Relaxed point defects in W4Se11In3 (P321)

Each is one defect in a periodic cell, named by the atoms that it adds and removes. Nearby atoms may have rearranged, and its site needn't be the most stable one. Unless it was free, the lattice is the bulk crystal's, which may come from another functional.

One W vacancy (In18Se66W23, charge -1, atomic moments summing to 0.8 μB), loosely relaxed in r2SCAN+rVV10:
107
Lattice="10.0106 5.7796 0 0 11.5593 0 0 0 22.3302" pbc="T T T"
Se 3.306 3.823 1.635
Se 6.638 3.842 1.625
Se 4.933 6.717 1.62
Se 1.664 6.802 1.634
Se 3.404 9.608 1.614
Se 1.703 12.47 1.614
Se 5.034 12.474 1.61
Se 8.359 12.57 1.616
Se 0.043 3.911 1.673
Se 8.262 6.716 1.667
Se 6.781 9.585 1.689
Se 10.01 15.473 1.651
W 1.759 10.616 3.245
W 4.963 4.801 3.28
W 8.277 4.791 3.306
W 1.672 4.868 3.257
W 6.615 7.582 3.271
W 3.326 7.723 3.296
W 5.047 10.565 3.284
W 8.432 10.708 3.324
W 3.376 13.428 3.285
W 6.663 13.476 3.27
W 10.003 13.537 3.286
Se 1.668 1.025 4.84
Se 3.303 3.829 4.91
Se 8.243 6.651 4.948
Se 1.648 6.767 4.937
Se 6.766 9.573 4.896
Se 0.025 9.706 4.907
Se 9.989 9.719 4.938
Se 5.044 12.473 4.935
Se 6.616 15.378 4.938
Se 4.948 6.713 4.951
Se 3.376 9.642 4.955
Se 8.333 12.618 4.955
Se 8.896 7.71 8.347
Se 2.224 11.562 8.327
Se 2.224 3.859 8.376
Se 5.563 5.773 8.374
Se 2.23 7.717 8.377
Se 5.555 9.636 8.363
Se 8.903 11.557 8.356
Se 5.564 13.495 8.379
Se 8.891 15.406 8.37
In 1.106 1.92 9.711
In 4.446 3.855 9.745
In 1.108 5.783 9.73
In 7.791 5.783 9.722
In 4.454 7.705 9.733
In 7.79 9.631 9.715
In 1.116 9.652 9.72
In 4.432 11.558 9.717
In 7.791 13.474 9.733
In 1.113 1.924 12.495
In 4.45 3.854 12.522
In 1.111 5.779 12.509
In 7.783 5.78 12.504
In 4.451 7.702 12.512
In 1.113 9.635 12.502
In 7.789 9.634 12.497
In 4.446 11.558 12.5
In 7.786 13.483 12.51
Se 2.221 3.849 13.879
Se 5.566 5.786 13.889
Se 2.221 7.709 13.877
Se 8.898 7.708 13.869
Se 5.568 9.633 13.87
Se 2.225 11.566 13.875
Se 8.899 11.56 13.88
Se 5.558 13.48 13.88
Se 8.902 15.415 13.874
Se 0.011 1.926 17.447
Se 1.669 4.822 17.445
Se 5.005 4.808 17.446
Se 8.343 4.824 17.445
Se 0.004 7.706 17.438
Se 3.349 7.706 17.445
Se 6.679 7.705 17.438
Se 1.669 10.59 17.444
Se 5.007 10.602 17.446
Se 8.344 10.588 17.445
Se 3.34 13.484 17.438
Se 6.686 13.484 17.447
W 3.336 3.85 19.094
W 0.006 3.853 19.098
W 1.674 6.745 19.094
W 5.015 6.739 19.094
W 8.347 6.746 19.096
W 0.002 9.633 19.093
W 3.341 9.632 19.096
W 6.678 9.629 19.094
W 1.677 12.518 19.096
W 5.01 12.526 19.095
W 8.351 12.517 19.095
W 6.681 15.412 19.095
Se 5.007 4.812 20.746
Se 8.345 4.821 20.75
Se 0.005 7.708 20.746
Se 3.344 7.704 20.744
Se 5.011 10.596 20.747
Se 6.682 13.485 20.746
Se 0.007 1.925 20.752
Se 1.67 4.819 20.751
Se 6.679 7.704 20.752
Se 1.672 10.594 20.752
Se 8.347 10.591 20.751
Se 3.339 13.483 20.75

One W vacancy (In18Se66W23, charge -3, atomic moments summing to 0.8 μB), loosely relaxed in r2SCAN+rVV10:
107
Lattice="10.0106 5.7796 0 0 11.5593 0 0 0 22.3302" pbc="T T T"
Se 4.925 6.695 1.641
Se 8.329 12.584 1.643
Se 3.305 3.801 1.68
Se 0.012 3.912 1.7
Se 8.242 6.653 1.652
Se 1.656 6.765 1.662
Se 3.373 9.625 1.657
Se 6.768 9.57 1.721
Se 0.015 9.666 1.673
Se 5.003 12.471 1.672
Se 6.615 15.367 1.654
Se 1.582 0.996 1.876
W 4.961 4.787 3.316
W 1.696 4.851 3.323
W 6.61 7.55 3.297
W 3.318 7.716 3.313
W 1.729 10.546 3.339
W 5.036 10.553 3.324
W 8.443 10.709 3.313
W 6.644 13.462 3.32
W 9.995 13.518 3.31
W 8.281 16.3 3.301
W 3.392 13.456 3.358
Se 1.608 0.975 4.935
Se 0.015 3.93 4.942
Se 8.275 6.667 4.892
Se 6.791 9.554 4.896
Se 3.323 3.836 4.981
Se 4.939 6.706 4.97
Se 1.652 6.768 4.964
Se 3.389 9.599 4.996
Se 5.038 12.453 4.994
Se 8.335 12.589 4.981
Se 6.629 15.378 4.977
Se 10.006 15.436 4.954
Se 2.213 11.745 7.506
Se 5.581 5.755 8.321
Se 2.249 7.762 8.341
Se 8.833 7.757 8.272
Se 5.567 9.633 8.295
Se 8.904 11.604 8.332
Se 2.223 3.966 8.357
Se 5.569 13.483 8.395
Se 8.985 15.435 8.386
In 1.184 1.796 9.383
In 1.359 9.938 9.537
In 4.153 11.512 9.477
In 4.449 3.862 9.709
In 7.808 5.798 9.666
In 1.092 5.874 9.726
In 4.481 7.701 9.671
In 7.779 9.684 9.68
In 7.813 13.52 9.733
In 1.156 1.86 12.229
In 4.458 11.554 12.309
In 7.785 5.754 12.449
In 1.104 9.593 12.351
In 4.47 3.854 12.482
In 1.107 5.799 12.496
In 4.453 7.692 12.464
In 7.779 9.64 12.453
In 7.785 13.489 12.508
Se 2.194 3.785 13.744
Se 8.975 7.697 13.718
Se 2.231 11.557 13.722
Se 5.549 9.648 13.804
Se 5.535 13.455 13.83
Se 5.578 5.785 13.864
Se 2.238 7.714 13.857
Se 8.894 11.548 13.87
Se 8.919 15.42 13.851
Se 0.007 1.926 17.501
Se 1.671 4.817 17.499
Se 5.007 4.809 17.504
Se 8.345 4.822 17.501
Se 0.006 7.705 17.496
Se 3.349 7.705 17.502
Se 6.68 7.704 17.495
Se 1.671 10.592 17.497
Se 5.009 10.599 17.502
Se 8.345 10.588 17.502
Se 3.34 13.485 17.495
Se 6.685 13.484 17.501
W 0.004 9.633 19.15
W 3.337 3.849 19.152
W 0.006 3.852 19.155
W 1.675 6.741 19.15
W 5.016 6.74 19.152
W 8.346 6.743 19.156
W 3.341 9.633 19.152
W 6.68 9.628 19.152
W 1.676 12.519 19.15
W 5.01 12.524 19.151
W 8.351 12.516 19.152
W 6.683 15.412 19.153
Se 0.007 1.925 20.812
Se 1.67 4.816 20.813
Se 5.009 4.812 20.808
Se 8.346 4.819 20.813
Se 0.006 7.706 20.806
Se 3.344 7.705 20.805
Se 6.68 7.703 20.815
Se 1.673 10.598 20.811
Se 5.012 10.595 20.807
Se 8.349 10.592 20.815
Se 3.338 13.481 20.811
Se 6.681 13.483 20.805

One W vacancy (In18Se66W23, charge -5, atomic moments summing to 0.9 μB), relaxed in r2SCAN+rVV10:
107
Lattice="10.0106 5.7796 0 0 11.5593 0 0 0 22.3302" pbc="T T T"
Se 5.1 12.516 1.511
Se 6.597 3.897 1.623
Se 8.258 6.762 1.6
Se 1.656 6.868 1.602
Se 4.971 6.858 1.62
Se 6.724 9.668 1.594
Se 3.313 9.752 1.624
Se 8.374 12.543 1.594
Se 9.938 15.453 1.61
Se 1.584 0.981 1.653
Se 0.081 3.86 1.68
Se 3.328 3.95 1.709
W 5.067 10.644 3.226
W 6.697 13.499 3.224
W 8.266 4.855 3.267
W 1.725 5.004 3.289
W 4.985 4.954 3.282
W 9.911 7.641 3.278
W 3.3 7.828 3.273
W 6.648 7.782 3.271
W 1.581 10.634 3.26
W 8.367 10.637 3.261
W 9.981 13.542 3.266
Se 4.886 12.64 4.673
Se 1.548 0.988 4.895
Se 0.062 3.863 4.879
Se 6.604 3.868 4.904
Se 3.325 4.052 4.94
Se 8.243 6.756 4.941
Se 1.641 6.89 4.949
Se 4.971 6.876 4.933
Se 6.704 9.703 4.918
Se 3.327 9.775 4.895
Se 8.335 12.56 4.914
Se 9.947 15.459 4.918
Se 5.791 13.027 7.776
Se 2.243 3.726 8.241
Se 2.242 11.419 8.344
Se 5.565 5.489 8.441
Se 5.628 9.315 8.388
Se 9.062 11.358 8.399
Se 8.93 15.291 8.431
Se 8.918 7.503 8.471
Se 2.328 7.556 8.517
In 4.593 11.447 9.507
In 4.556 3.21 9.608
In 7.688 13.278 9.566
In 1.212 1.847 9.701
In 7.837 9.502 9.743
In 1.268 5.55 9.824
In 7.742 5.596 9.829
In 1.161 9.512 9.754
In 4.556 7.406 9.887
In 4.225 4.354 12.297
In 4.521 11.697 12.302
In 7.676 13.504 12.369
In 1.175 1.946 12.485
In 1.139 9.585 12.509
In 7.78 9.607 12.525
In 1.065 5.71 12.592
In 7.704 5.739 12.622
In 4.537 7.676 12.652
Se 5.419 13.75 13.633
Se 2.317 11.535 13.774
Se 2.226 7.668 13.911
Se 8.948 7.679 13.858
Se 5.553 9.792 13.863
Se 8.774 11.622 13.862
Se 8.921 15.331 13.854
Se 2.144 3.806 14.018
Se 5.664 5.911 14.206
Se 3.333 1.95 17.472
Se 0.005 1.951 17.473
Se 1.661 4.847 17.478
Se 4.99 4.829 17.48
Se 8.333 4.846 17.469
Se 3.341 7.729 17.477
Se 6.669 7.734 17.469
Se 1.662 10.617 17.469
Se 4.999 10.627 17.474
Se 8.335 10.612 17.478
Se 6.672 13.506 17.464
Se 10.007 13.507 17.468
W 1.664 0.982 19.127
W 0.003 3.874 19.127
W 3.325 3.876 19.132
W 6.668 3.871 19.119
W 1.667 6.766 19.128
W 5.007 6.761 19.124
W 8.342 6.772 19.123
W 3.335 9.661 19.123
W 6.662 9.657 19.129
W 5.007 12.548 19.128
W 8.336 12.548 19.123
W 10.005 15.438 19.12
Se 0.001 1.945 20.791
Se 3.331 1.948 20.787
Se 1.666 4.843 20.796
Se 4.996 4.836 20.788
Se 8.335 4.842 20.777
Se 3.338 7.732 20.781
Se 6.671 7.729 20.779
Se 1.659 10.62 20.787
Se 5 10.629 20.792
Se 8.34 10.618 20.782
Se 6.669 13.507 20.789
Se 10.005 13.513 20.775

One Se vacancy (In18Se65W24, charge -2), relaxed in r2SCAN+rVV10:
107
Lattice="10.0106 5.7796 0 0 11.5593 0 0 0 22.3302" pbc="T T T"
Se 1.666 0.964 1.648
Se 0.002 3.846 1.645
Se 3.341 3.849 1.644
Se 6.671 3.851 1.64
Se 1.669 6.735 1.641
Se 5.002 6.744 1.645
Se 8.342 6.738 1.643
Se 0.003 9.63 1.639
Se 3.337 9.627 1.643
Se 6.677 9.628 1.638
Se 5.001 12.517 1.642
Se 8.34 12.523 1.639
W 1.671 4.808 3.295
W 5.007 4.816 3.296
W 0.001 7.702 3.29
W 3.331 7.704 3.299
W 6.674 7.704 3.294
W 10.006 7.701 3.302
W 1.671 10.594 3.293
W 5.007 10.588 3.292
W 8.344 10.596 3.29
W 3.336 13.483 3.299
W 6.668 13.485 3.292
W 8.341 16.367 3.291
Se 1.663 6.73 4.947
Se 5.003 6.747 4.95
Se 8.336 6.726 4.945
Se 0.007 9.627 4.94
Se 6.686 9.632 4.943
Se 5.004 12.511 4.944
Se 8.339 12.527 4.942
Se -0.001 3.851 4.954
Se 3.346 3.851 4.952
Se 3.338 9.631 4.955
Se 1.667 12.519 4.958
Se 6.674 15.407 4.954
Se 8.76 7.733 8.338
Se 5.645 9.514 8.345
Se 5.472 5.588 8.444
Se 2.173 7.792 8.406
Se 8.886 11.525 8.446
Se 9.015 15.416 8.416
Se 2.136 3.649 8.492
Se 5.434 13.312 8.491
In 1.002 1.505 9.703
In 7.769 5.744 9.7
In 1.148 5.759 9.732
In 4.428 7.648 9.689
In 1.458 10.197 9.656
In 4.134 11.251 9.682
In 7.764 13.504 9.727
In 7.778 9.604 9.837
In 4.352 3.684 9.868
In 1.191 9.793 12.404
In 1.088 2.106 12.484
In 1.162 5.808 12.521
In 7.816 5.814 12.491
In 4.442 7.754 12.48
In 4.534 11.647 12.471
In 7.787 13.543 12.513
In 4.432 3.832 12.649
In 7.763 9.616 12.607
Se 2.209 7.809 13.838
Se 8.974 15.455 13.837
Se 5.581 5.838 13.862
Se 5.523 9.65 13.93
Se 8.918 11.602 13.865
Se 2.271 11.708 13.865
Se 2.236 3.967 14.04
Se 8.884 7.7 13.963
Se 5.643 13.533 14.013
Se 0.014 1.929 17.397
Se 3.341 1.929 17.387
Se 1.665 4.827 17.403
Se 5.003 4.808 17.392
Se 8.341 4.824 17.393
Se 0.004 7.706 17.389
Se 3.347 7.705 17.393
Se 6.677 7.707 17.383
Se 1.667 10.59 17.389
Se 5.005 10.606 17.395
Se 8.342 10.589 17.398
Se 6.691 13.486 17.401
W 3.335 3.853 19.048
W 5.015 6.74 19.044
W 8.347 6.749 19.045
W 0.001 9.633 19.045
W 3.34 9.634 19.045
W 6.672 9.63 19.046
W 1.678 12.517 19.045
W 5.013 12.529 19.048
W 6.677 15.412 19.049
W 0.004 3.853 19.053
W 1.673 6.749 19.051
W 8.352 12.519 19.052
Se 0.009 1.923 20.699
Se 1.67 4.82 20.705
Se 5.006 4.815 20.698
Se 8.345 4.821 20.697
Se 0.004 7.71 20.702
Se 3.347 7.708 20.698
Se 6.678 7.705 20.698
Se 1.671 10.593 20.698
Se 5.006 10.599 20.698
Se 8.342 10.591 20.702
Se 3.341 13.486 20.699
Se 6.681 13.486 20.702

One Se vacancy (In18Se65W24, charge -4), relaxed in r2SCAN+rVV10:
107
Lattice="10.0106 5.7796 0 0 11.5593 0 0 0 22.3302" pbc="T T T"
Se 1.682 12.479 1.469
Se 0.012 3.847 1.605
Se 3.365 3.833 1.62
Se 1.683 6.733 1.617
Se 5.04 6.715 1.643
Se 8.423 6.751 1.65
Se 0.012 9.596 1.584
Se 3.384 9.578 1.575
Se 6.711 9.615 1.638
Se 8.335 12.505 1.641
Se 6.685 15.39 1.646
Se 4.954 12.534 1.663
W 1.724 10.604 3.131
W 3.123 1.94 3.25
W 0.231 1.97 3.228
W 1.682 4.807 3.261
W 5.018 4.796 3.298
W 0.012 7.694 3.27
W 3.35 7.692 3.273
W 6.715 7.696 3.28
W 5.001 10.55 3.261
W 8.377 10.581 3.293
W 6.668 13.473 3.293
W 8.39 16.342 3.262
Se 3.296 3.809 4.945
Se 1.678 6.729 4.921
Se 5.032 6.743 4.935
Se 8.514 6.746 4.864
Se 6.695 9.62 4.926
Se 0.11 9.697 4.868
Se 3.303 9.678 4.902
Se 4.866 12.513 4.876
Se 8.35 12.52 4.944
Se 6.707 15.401 4.94
Se 0.088 3.805 4.953
Se 9.186 15.123 8.207
Se 5.795 5.627 8.291
Se 8.947 7.697 8.365
Se 2.289 3.831 8.524
Se 5.637 9.618 8.455
Se 2.256 11.503 8.457
Se 9.058 11.503 8.474
Se 5.599 13.441 8.452
Se 2.641 7.563 8.595
In 8.099 5.508 9.656
In 7.877 13.459 9.729
In 1.112 1.877 9.779
In 4.583 3.892 9.783
In 1.29 9.447 9.801
In 7.867 9.584 9.8
In 4.49 11.498 9.812
In 1.251 5.806 9.892
In 5.021 7.527 10.026
In 7.24 6.266 12.257
In 0.942 1.998 12.534
In 7.646 13.667 12.505
In 4.356 4.04 12.577
In 3.946 7.956 12.632
In 0.776 9.747 12.556
In 7.642 9.754 12.557
In 4.324 11.624 12.574
In 0.993 5.936 12.676
Se 8.466 15.786 13.742
Se 2.101 3.905 13.907
Se 8.74 7.801 13.891
Se 2.068 11.631 13.886
Se 8.712 11.732 13.925
Se 5.417 13.595 13.894
Se 5.218 6.011 14.02
Se 5.453 9.739 13.968
Se 1.763 7.914 14.202
Se 0.036 1.896 17.396
Se 1.687 4.799 17.396
Se 5.027 4.775 17.4
Se 0.015 7.675 17.399
Se 3.372 7.673 17.401
Se 6.695 7.676 17.39
Se 1.688 10.557 17.402
Se 5.022 10.578 17.409
Se 8.362 10.557 17.403
Se 3.359 13.457 17.391
Se 6.709 13.453 17.398
Se 8.362 16.351 17.404
W 3.352 3.827 19.05
W 8.367 6.722 19.049
W 0.032 3.824 19.051
W 1.69 6.715 19.051
W 5.037 6.705 19.052
W 0.021 9.599 19.055
W 3.36 9.602 19.055
W 6.691 9.597 19.052
W 1.698 12.489 19.052
W 5.034 12.503 19.053
W 8.368 12.488 19.058
W 6.697 15.375 19.054
Se 0.029 1.897 20.705
Se 1.691 4.792 20.71
Se 5.025 4.783 20.711
Se 0.023 7.673 20.714
Se 3.366 7.67 20.708
Se 6.699 7.674 20.71
Se 1.691 10.562 20.708
Se 5.028 10.573 20.709
Se 8.366 10.56 20.709
Se 3.36 13.46 20.708
Se 6.701 13.454 20.715
Se 8.362 16.353 20.706

One interstitial In atom (In19Se66W24, charge -1), relaxed in r2SCAN+rVV10:
109
Lattice="10.0106 5.7796 0 0 11.5593 0 0 0 22.3302" pbc="T T T"
Se 0.004 3.723 1.484
Se 3.335 3.738 1.495
Se 1.662 6.623 1.497
Se 4.994 6.627 1.498
Se 8.332 6.622 1.496
Se -0.001 9.519 1.493
Se 3.35 9.514 1.487
Se 6.661 9.499 1.481
Se 1.675 12.423 1.48
Se 5.006 12.407 1.504
Se 8.333 12.404 1.493
Se 6.666 15.293 1.5
W 1.664 4.692 3.145
W 4.994 4.704 3.143
W 3.328 7.593 3.149
W 6.664 7.586 3.148
W 10.009 7.581 3.141
W 8.333 10.449 3.113
W 1.694 10.503 3.115
W 5.013 10.474 3.147
W 3.335 13.376 3.149
W 10.007 13.364 3.145
W 8.331 16.261 3.147
W 6.669 13.371 3.159
Se 3.336 3.739 4.805
Se 1.662 6.612 4.796
Se 4.993 6.63 4.801
Se 8.338 6.625 4.802
Se 0.033 9.546 4.753
Se 3.34 9.526 4.797
Se 6.68 9.508 4.8
Se 10.001 9.506 4.793
Se 1.669 12.412 4.794
Se 5 12.4 4.808
Se 8.336 12.361 4.77
Se 6.666 15.302 4.81
In 8.776 14.187 7.078
Se 1.632 8.043 7.993
Se 2.199 4.055 8.511
Se 5.435 6.094 8.479
Se 5.49 9.841 8.48
Se 2.195 11.796 8.509
Se 8.763 7.913 8.614
Se 5.628 13.721 8.578
Se 8.749 11.788 8.729
Se 8.635 15.929 9.221
In 1.16 6.115 9.746
In 4.461 4.136 9.849
In 3.962 8.009 9.761
In 1.018 2.135 9.872
In 1.168 9.813 9.884
In 4.432 11.766 9.861
In 7.598 9.792 10.009
In 7.675 13.701 10.245
In 7.237 6.534 10.347
In 1.3 6.041 12.538
In 5.007 7.81 12.473
In 1.164 2.083 12.63
In 4.62 4.097 12.646
In 1.359 9.691 12.63
In 4.555 11.726 12.648
In 7.915 9.82 12.753
In 7.969 5.81 12.933
In 7.867 13.591 12.979
Se 2.327 4.039 13.887
Se 2.624 7.818 13.875
Se 2.307 11.728 13.975
Se 9.024 7.902 14.115
Se 5.69 9.871 14.075
Se 9.183 11.679 14.097
Se 5.539 13.681 14.099
Se 5.695 5.881 14.228
Se 9.23 15.446 14.173
Se 1.614 4.715 17.372
Se 4.945 4.696 17.376
Se 3.3 7.597 17.371
Se 6.626 7.604 17.364
Se 9.981 7.593 17.386
Se 1.614 10.481 17.368
Se 4.945 10.5 17.38
Se 8.287 10.48 17.368
Se 3.287 13.382 17.366
Se 6.642 13.376 17.379
Se 9.966 13.384 17.363
Se 8.281 16.281 17.379
W 3.282 3.744 19.025
W 1.624 6.64 19.018
W 4.963 6.63 19.018
W 8.295 6.643 19.024
W 3.286 9.523 19.023
W 6.62 9.527 19.021
W 9.962 9.525 19.022
W 1.631 12.407 19.027
W 4.959 12.423 19.022
W 8.306 12.41 19.02
W 6.623 15.305 19.025
W 9.958 15.306 19.02
Se 1.616 4.715 20.671
Se 4.955 4.707 20.673
Se 3.295 7.596 20.669
Se 6.625 7.601 20.669
Se 9.969 7.598 20.672
Se 1.618 10.481 20.673
Se 4.954 10.494 20.67
Se 8.292 10.485 20.671
Se 3.293 13.379 20.675
Se 6.635 13.376 20.67
Se 9.967 13.38 20.669
Se 8.292 16.273 20.671

One interstitial In atom (In19Se66W24, charge -3), relaxed in r2SCAN+rVV10:
109
Lattice="10.0106 5.7796 0 0 11.5593 0 0 0 22.3302" pbc="T T T"
Se 0.138 3.542 1.641
Se 3.473 3.556 1.633
Se 1.806 6.435 1.642
Se 5.144 6.438 1.645
Se 8.481 6.435 1.643
Se 0.135 9.323 1.637
Se 3.472 9.316 1.631
Se 6.817 9.319 1.634
Se 1.803 12.216 1.63
Se 5.146 12.213 1.622
Se 8.484 12.212 1.636
Se 6.811 15.109 1.632
W 0.138 1.618 3.294
W 1.801 4.51 3.291
W 5.145 4.507 3.288
W 0.139 7.4 3.291
W 3.471 7.398 3.294
W 6.815 7.4 3.293
W 1.807 10.285 3.28
W 5.141 10.285 3.274
W 8.48 10.283 3.288
W 3.48 13.182 3.269
W 6.809 13.18 3.276
W 8.477 16.066 3.289
Se 3.471 3.544 4.936
Se 5.147 6.434 4.944
Se 0.139 9.328 4.945
Se 3.476 9.328 4.938
Se 6.806 9.329 4.938
Se 1.825 12.213 4.916
Se 5.143 12.209 4.923
Se 8.475 12.216 4.93
Se 6.812 15.1 4.936
Se 0.139 3.544 4.952
Se 1.804 6.433 4.953
Se 8.483 6.428 4.952
Se 5.136 10.172 7.948
Se 8.247 8.374 8.025
Se 5.085 14.147 7.988
Se 8.204 15.909 8.038
Se 1.098 0.737 8.128
Se 1.839 8.433 8.223
Se 1.804 4.42 8.257
Se 8.522 12.178 8.484
Se 4.973 6.399 8.569
In 3.602 12.12 8.742
In 7.412 6.379 9.466
In 0.884 6.443 9.602
In 7.225 10.2 9.595
In 7.161 14.102 9.616
In 3.966 4.248 9.715
In 3.986 8.554 9.715
In 0.342 10.163 9.698
In 0.334 2.764 9.847
In 3.304 12.224 11.377
In 7.741 6.344 12.239
In 1.046 6.407 12.365
In 7.659 10.077 12.358
In 7.502 14.133 12.413
In 4.222 4.155 12.507
In 4.311 8.42 12.5
In 1.289 10.469 12.466
In 1.267 2.229 12.686
Se 5.442 6.282 13.514
Se 8.723 12.133 13.578
Se 8.875 16.006 13.612
Se 8.822 8.191 13.763
Se 2.077 8.317 13.844
In 4.315 12.049 13.848
Se 2.019 4.507 13.872
Se 5.734 9.866 14.206
Se 5.611 14.309 14.295
Se 1.901 12.167 14.849
Se 0.169 1.613 17.472
Se 1.829 4.507 17.479
Se 5.161 4.515 17.468
Se 0.161 7.4 17.46
Se 3.499 7.405 17.463
Se 6.834 7.403 17.456
Se 1.829 10.29 17.48
Se 5.15 10.302 17.503
Se 8.501 10.284 17.457
Se 3.496 13.182 17.489
Se 6.833 13.17 17.472
Se 8.498 16.068 17.462
W 0.156 3.543 19.124
W 3.501 3.548 19.136
W 1.832 6.44 19.12
W 5.168 6.441 19.119
W 8.501 6.436 19.12
W 0.159 9.325 19.124
W 3.489 9.321 19.14
W 6.838 9.324 19.121
W 1.831 12.213 19.135
W 5.166 12.227 19.149
W 8.506 12.209 19.118
W 6.831 15.103 19.117
Se 0.155 1.619 20.778
Se 1.825 4.512 20.774
Se 5.171 4.514 20.774
Se 0.161 7.398 20.769
Se 3.499 7.392 20.778
Se 6.836 7.399 20.77
Se 1.821 10.285 20.788
Se 5.167 10.286 20.783
Se 8.502 10.288 20.772
Se 3.494 13.185 20.794
Se 6.846 13.182 20.779
Se 8.499 16.069 20.768

One interstitial In atom (In19Se66W24, charge -2, atomic moments summing to 0.5 μB), relaxed in r2SCAN+rVV10:
109
Lattice="10.0106 5.7796 0 0 11.5593 0 0 0 22.3302" pbc="T T T"
Se 0.155 3.539 1.623
Se 3.49 3.552 1.618
Se 1.821 6.43 1.625
Se 5.161 6.431 1.627
Se 8.497 6.431 1.623
Se 0.15 9.317 1.617
Se 3.491 9.312 1.613
Se 6.832 9.316 1.619
Se 1.82 12.211 1.611
Se 5.164 12.209 1.61
Se 8.498 12.209 1.621
Se 6.827 15.104 1.62
W 0.154 1.613 3.273
W 1.819 4.506 3.276
W 5.161 4.503 3.275
W 0.155 7.395 3.273
W 3.489 7.393 3.275
W 6.832 7.393 3.276
W 1.823 10.277 3.258
W 5.156 10.28 3.261
W 8.497 10.28 3.272
W 3.496 13.179 3.253
W 6.828 13.176 3.265
W 8.497 16.063 3.271
Se 0.155 3.538 4.933
Se 3.487 3.539 4.922
Se 1.821 6.431 4.935
Se 5.163 6.431 4.926
Se 8.501 6.423 4.932
Se 0.157 9.323 4.927
Se 3.489 9.321 4.919
Se 6.825 9.323 4.92
Se 1.84 12.204 4.89
Se 5.159 12.206 4.909
Se 8.494 12.211 4.915
Se 6.834 15.1 4.923
Se 5.169 10.151 7.933
Se 5.148 14.204 7.997
Se 1.178 0.85 8.087
Se 8.253 8.354 8.064
Se 1.812 4.517 8.274
Se 8.338 15.916 8.272
Se 1.821 8.518 8.362
Se 8.524 12.18 8.471
Se 4.994 6.393 8.556
In 3.692 12.142 8.699
In 7.385 6.414 9.559
In 7.238 10.212 9.615
In 3.97 4.265 9.722
In 0.842 6.48 9.666
In 4.05 8.542 9.723
In 0.541 10.41 9.733
In 7.166 14.053 9.679
In 0.337 2.846 9.824
In 3.361 12.26 11.343
In 7.654 6.349 12.321
In 0.977 6.397 12.418
In 7.655 10.068 12.388
In 4.206 4.174 12.519
In 4.306 8.408 12.507
In 7.406 14.022 12.471
In 1.23 2.243 12.6
In 1.19 10.481 12.573
Se 5.371 6.275 13.603
Se 8.765 15.944 13.609
Se 8.691 12.097 13.681
Se 8.824 8.171 13.78
Se 2.059 8.327 13.837
Se 1.984 4.471 13.856
In 4.266 11.967 13.85
Se 5.723 9.832 14.225
Se 5.51 14.251 14.31
Se 1.807 12.088 14.753
Se 6.823 7.401 17.449
Se 8.491 10.283 17.45
Se 0.153 1.616 17.466
Se 1.817 4.508 17.471
Se 5.152 4.516 17.458
Se 0.152 7.397 17.453
Se 3.49 7.402 17.458
Se 1.82 10.277 17.477
Se 5.14 10.296 17.495
Se 3.485 13.179 17.476
Se 6.826 13.168 17.462
Se 8.491 16.067 17.454
W 0.147 3.543 19.117
W 3.49 3.549 19.121
W 1.822 6.437 19.113
W 5.159 6.438 19.112
W 8.49 6.435 19.111
W 0.148 9.32 19.117
W 3.481 9.317 19.134
W 6.827 9.323 19.113
W 1.817 12.207 19.121
W 5.157 12.222 19.132
W 8.496 12.208 19.11
W 6.822 15.102 19.106
Se 0.146 1.616 20.767
Se 1.817 4.51 20.766
Se 5.161 4.51 20.763
Se 0.15 7.394 20.763
Se 3.49 7.389 20.771
Se 6.826 7.398 20.763
Se 1.811 10.283 20.778
Se 5.159 10.287 20.774
Se 8.492 10.286 20.765
Se 3.484 13.182 20.775
Se 6.834 13.181 20.766
Se 8.487 16.067 20.76
